Relaxed surfaces of BiLuS3 (C2/m)

Miller indices refer to the conventional cell with roughly a = 6.8 Å, b = 11.9 Å, c = 12.7 Å, beta = 100.4°. A slab's termination, or an adsorbate's site, needn't be the most stable one. Unless it was free, the lattice is the bulk crystal's, which may come from another functional.

A (001) slab (4 Bi, 4 Lu and 12 S atoms), relaxed in r2SCAN+rVV10:
20
Lattice="6.7964 0 0 3.3982 5.9696 0 0 0 24.6858" pbc="T T F"
S 4.537 0 7.615
S 7.867 2.035 7.625
S 4.469 3.935 7.625
Bi 2.192 0 8.824
Lu 5.622 1.962 8.959
Lu 9.02 4.008 8.959
S 6.572 0 10.671
S 3.376 2.197 10.677
S 6.774 3.772 10.677
Bi 1.109 1.936 12.343
Bi 4.507 4.034 12.343
S 2.442 0 14.014
S 5.639 2.197 14.009
S 2.241 3.772 14.009
Lu 3.393 1.962 15.727
Lu 6.791 4.008 15.727
Bi 0.026 0 15.862
S 4.478 0 17.07
S 7.944 2.035 17.061
S 4.546 3.935 17.061

A (001) slab (8 Bi, 8 Lu and 24 S atoms), relaxed in r2SCAN+rVV10 with the first 22 atoms held:
40
Lattice="6.7964 0 0 3.3982 5.9696 0 0 0 37.1285" pbc="T T F"
Bi 1.109 1.936 12.343
Bi 4.507 4.034 12.343
S 2.441 0 14.013
S 5.638 2.195 14.008
S 2.24 3.775 14.008
Lu 3.393 1.962 15.722
Lu 6.791 4.007 15.722
Bi 0.027 0 15.864
S 4.474 0 17.066
S 7.947 2.04 17.059
S 4.548 3.93 17.059
S 2.252 0 20.063
S 5.575 2.04 20.07
S 8.974 3.93 20.07
Bi 6.698 0 21.264
Lu 3.333 1.962 21.407
Lu 6.731 4.007 21.407
S 4.284 0 23.116
S 7.884 2.195 23.121
S 4.486 3.775 23.121
Bi 5.617 1.936 24.786
Bi 9.015 4.034 24.786
S 4.537 0 7.615
S 7.867 2.035 7.625
S 4.469 3.935 7.625
Bi 2.192 0 8.824
Lu 5.622 1.962 8.959
Lu 9.02 4.008 8.959
S 6.572 0 10.671
S 3.376 2.197 10.677
S 6.774 3.772 10.677
S 0.153 0 26.457
S 3.35 2.197 26.452
S 6.748 3.772 26.452
Lu 7.9 1.962 28.17
Lu 4.502 4.008 28.17
Bi 4.534 0 28.304
S 2.189 0 29.513
S 5.655 2.035 29.504
S 2.257 3.935 29.504
